Relaxed structures: Fm-3m TiN(100) on Fm-3m TmN(100)

5 cells of TiN(100) on 4 of TmN(100), with [031] along [011]; the film is strained by +0.9% and +0.9% in the plane and −0.1% along its normal. The learned potential PET-MAD placed the film on the substrate, for up to three pairs of terminations. DFT then relaxed up to 6 Å on each side of the interface, with the rest of the substrate held and the rest of the film rigid, and the same atoms of each slab alone.

The interface (70 N, 30 Ti and 40 Tm atoms), relaxed in r2SCAN+rVV10:
140
Lattice="6.755 0 0 0 6.755 0 0 0 50.4" pbc="T T F"
Tm 1.689 1.687 7.589
Tm 5.066 1.687 7.589
N 3.374 3.375 7.641
N 6.752 3.375 7.641
Tm 1.689 5.064 7.589
Tm 5.066 5.064 7.589
N 3.374 6.753 7.641
N 6.752 6.753 7.641
Tm 0.001 -0.001 10.01
Tm 3.379 -0.001 10.01
N 1.686 1.689 9.991
N 5.063 1.689 9.991
Tm 0.001 3.377 10.01
Tm 3.379 3.377 10.01
N 1.686 5.067 9.991
N 5.063 5.067 9.991
N 0 0 12.502
N 3.377 0 12.502
Tm 1.689 1.689 12.502
Tm 5.066 1.689 12.502
N 0 3.377 12.502
N 3.377 3.377 12.502
Tm 1.689 5.066 12.502
Tm 5.066 5.066 12.502
Tm 0 0 14.89
Tm 3.377 0 14.89
N 1.689 1.689 14.89
N 5.066 1.689 14.89
Tm 0 3.377 14.89
Tm 3.377 3.377 14.89
N 1.689 5.066 14.89
N 5.066 5.066 14.89
N 0 0 17.278
N 3.377 0 17.278
Tm 1.689 1.689 17.278
Tm 5.066 1.689 17.278
N 0 3.377 17.278
N 3.377 3.377 17.278
Tm 1.689 5.066 17.278
Tm 5.066 5.066 17.278
Tm 0 0 19.666
Tm 3.377 0 19.666
N 1.689 1.689 19.666
N 5.066 1.689 19.666
Tm 0 3.377 19.666
Tm 3.377 3.377 19.666
N 1.689 5.066 19.666
N 5.066 5.066 19.666
N 0 0 22.054
N 3.377 0 22.054
Tm 1.689 1.689 22.054
Tm 5.066 1.689 22.054
N 0 3.377 22.054
N 3.377 3.377 22.054
Tm 1.689 5.066 22.054
Tm 5.066 5.066 22.054
Tm 0 0 24.443
Tm 3.377 0 24.443
N 1.689 1.689 24.443
N 5.066 1.689 24.443
Tm 0 3.377 24.443
Tm 3.377 3.377 24.443
N 1.689 5.066 24.443
N 5.066 5.066 24.443
Tm 1.691 1.687 26.834
Tm 5.065 1.69 26.814
Tm 1.69 5.064 26.781
Tm 5.064 5.066 26.834
N 0.028 3.385 26.872
N 3.37 3.405 26.869
N 0.008 6.725 26.872
N 3.349 6.747 26.869
N 1.691 1.685 29.121
N 5.068 1.694 29.084
N 5.053 5.081 29.121
Tm 3.316 0.102 29.205
Tm 0.067 3.265 29.201
Tm 3.486 3.44 29.209
Tm 6.649 6.69 29.196
N 1.683 5.053 29.558
Ti 1.68 5.035 31.566
N 2.408 0.263 31.892
N 0.956 3.017 31.898
N 3.684 4.286 31.889
N 6.439 5.738 31.901
N 5.062 1.632 32.045
Ti 0.344 1.004 32.119
Ti 3.013 2.274 32.111
Ti 5.7 3.668 32.12
Ti 4.431 6.339 32.11
N 1.684 5.015 34.034
Ti 2.35 0.221 34.075
N 0.337 0.974 34.076
Ti 5.056 1.633 34.109
N 3.029 2.297 34.073
Ti 1.023 3.053 34.077
N 5.723 3.666 34.076
Ti 3.645 4.349 34.075
Ti 6.476 5.676 34.078
N 4.4 6.358 34.073
Ti 3.03 2.312 36.15
Ti 4.385 6.36 36.149
N 2.356 0.279 36.192
Ti 0.336 0.959 36.151
N 5.061 1.636 36.212
N 1.011 2.992 36.192
Ti 5.737 3.666 36.151
N 3.704 4.341 36.191
Ti 1.683 5.014 36.196
N 6.418 5.685 36.193
Ti 2.358 0.285 38.296
N 0.334 0.96 38.267
Ti 5.06 1.636 38.296
N 3.036 2.311 38.267
Ti 1.007 2.987 38.296
N 5.738 3.662 38.267
Ti 3.709 4.338 38.296
N 1.685 5.013 38.267
Ti 6.411 5.689 38.296
N 4.387 6.364 38.267
N 2.36 0.284 40.39
Ti 0.332 0.959 40.37
N 5.062 1.635 40.39
Ti 3.034 2.31 40.37
N 1.009 2.986 40.39
Ti 5.736 3.661 40.37
N 3.711 4.337 40.39
Ti 1.683 5.012 40.37
N 6.413 5.688 40.39
Ti 4.385 6.363 40.37
Ti 2.361 0.283 42.361
Ti 5.063 1.634 42.361
Ti 1.01 2.985 42.361
Ti 3.712 4.336 42.361
Ti 6.414 5.687 42.361
N 0.336 0.961 42.534
N 3.038 2.312 42.534
N 5.74 3.663 42.534
N 1.687 5.014 42.534
N 4.389 6.365 42.534

The strained slab of Fm-3m TiN(100) alone (30 N and 30 Ti atoms), relaxed in r2SCAN+rVV10:
60
Lattice="6.755 0 0 0 6.755 0 0 0 24" pbc="T T F"
N 2.359 0.282 6.701
N 5.061 1.633 6.701
N 1.008 2.984 6.701
N 3.71 4.335 6.701
N 6.412 5.686 6.701
Ti 0.333 0.957 6.868
Ti 3.035 2.308 6.867
Ti 5.737 3.659 6.868
Ti 1.683 5.01 6.867
Ti 4.386 6.361 6.867
N 0.333 0.958 8.834
N 3.034 2.308 8.834
N 5.737 3.659 8.834
N 1.684 5.01 8.834
N 4.386 6.361 8.834
Ti 2.359 0.282 8.868
Ti 5.061 1.633 8.868
Ti 1.008 2.984 8.868
Ti 3.71 4.335 8.868
Ti 6.413 5.686 8.868
Ti 0.333 0.957 10.922
Ti 3.034 2.309 10.922
Ti 5.737 3.66 10.922
Ti 1.684 5.01 10.922
Ti 4.386 6.361 10.922
N 2.359 0.282 10.974
N 5.061 1.633 10.974
N 1.008 2.984 10.974
N 3.71 4.335 10.974
N 6.412 5.686 10.974
N 0.335 0.958 13.04
N 3.037 2.309 13.04
N 5.738 3.66 13.04
N 1.686 5.011 13.04
N 4.387 6.362 13.04
Ti 2.358 0.283 13.069
Ti 5.06 1.634 13.069
Ti 1.007 2.985 13.069
Ti 3.709 4.336 13.069
Ti 6.411 5.687 13.069
Ti 0.333 0.956 15.143
Ti 3.034 2.307 15.143
Ti 5.737 3.658 15.143
Ti 1.683 5.009 15.143
Ti 4.386 6.36 15.143
N 2.36 0.281 15.163
N 5.062 1.632 15.163
N 1.009 2.983 15.163
N 3.711 4.334 15.163
N 6.413 5.685 15.163
Ti 2.361 0.28 17.134
Ti 5.063 1.631 17.134
Ti 1.01 2.982 17.134
Ti 3.712 4.333 17.134
Ti 6.414 5.684 17.134
N 0.336 0.958 17.307
N 3.038 2.309 17.307
N 5.74 3.66 17.307
N 1.687 5.011 17.307
N 4.389 6.362 17.307
